Relaxed crystal structures

Nd2Ga2Se (R-3m), relaxed in r2SCAN:
{"group": "R-3m", "cell": {"a": 4.215, "c": 23.649}, "sites": [["Nd", "6c", 0, 0, 0.4095], ["Ga", "6c", 0, 0, 0.1774], ["Se", "3a", 0, 0, 0]]}

Th2Zn2Te (R-3m), relaxed in r2SCAN:
{"group": "R-3m", "cell": {"a": 4.331, "c": 24.047}, "sites": [["Th", "6c", 0, 0, 0.4192], ["Zn", "6c", 0, 0, 0.1736], ["Te", "3a", 0, 0, 0]]}

Ba2Cu2Al (R-3m), relaxed in r2SCAN:
{"group": "R-3m", "cell": {"a": 4.33, "c": 28.836}, "sites": [["Ba", "6c", 0, 0, 0.4275], ["Cu", "6c", 0, 0, 0.3209], ["Al", "3a", 0, 0, 0]]}

Nd2Zn2Te (R-3m), relaxed in r2SCAN:
{"group": "R-3m", "cell": {"a": 4.399, "c": 23.383}, "sites": [["Nd", "6c", 0, 0, 0.4174], ["Zn", "6c", 0, 0, 0.1677], ["Te", "3a", 0, 0, 0]]}

Pb4Bi (R-3m), relaxed in r2SCAN:
{"group": "R-3m", "cell": {"a": 3.545, "c": 43.132}, "sites": [["Pb", "6c", 0, 0, 0.1995], ["Pb", "6c", 0, 0, 0.4], ["Bi", "3a", 0, 0, 0]]}

Tl4Bi (R-3m), relaxed in r2SCAN:
{"group": "R-3m", "cell": {"a": 3.527, "c": 42.733}, "sites": [["Tl", "6c", 0, 0, 0.2001], ["Tl", "6c", 0, 0, 0.3995], ["Bi", "3a", 0, 0, 0]]}

LaPb2Bi2 (R-3m), relaxed in r2SCAN:
{"group": "R-3m", "cell": {"a": 4.874, "c": 26.618}, "sites": [["La", "3a", 0, 0, 0], ["Pb", "6c", 0, 0, 0.2116], ["Bi", "6c", 0, 0, 0.4019]]}

BaPb3Bi (R3m), relaxed in r2SCAN:
{"group": "R3m", "cell": {"a": 4.803, "c": 29.066}, "sites": [["Ba", "3a", 0, 0, 0], ["Pb", "3a", 0, 0, 0.2116], ["Pb", "3a", 0, 0, 0.7932], ["Bi", "3a", 0, 0, 0.4072], ["Pb", "3a", 0, 0, 0.5874]]}
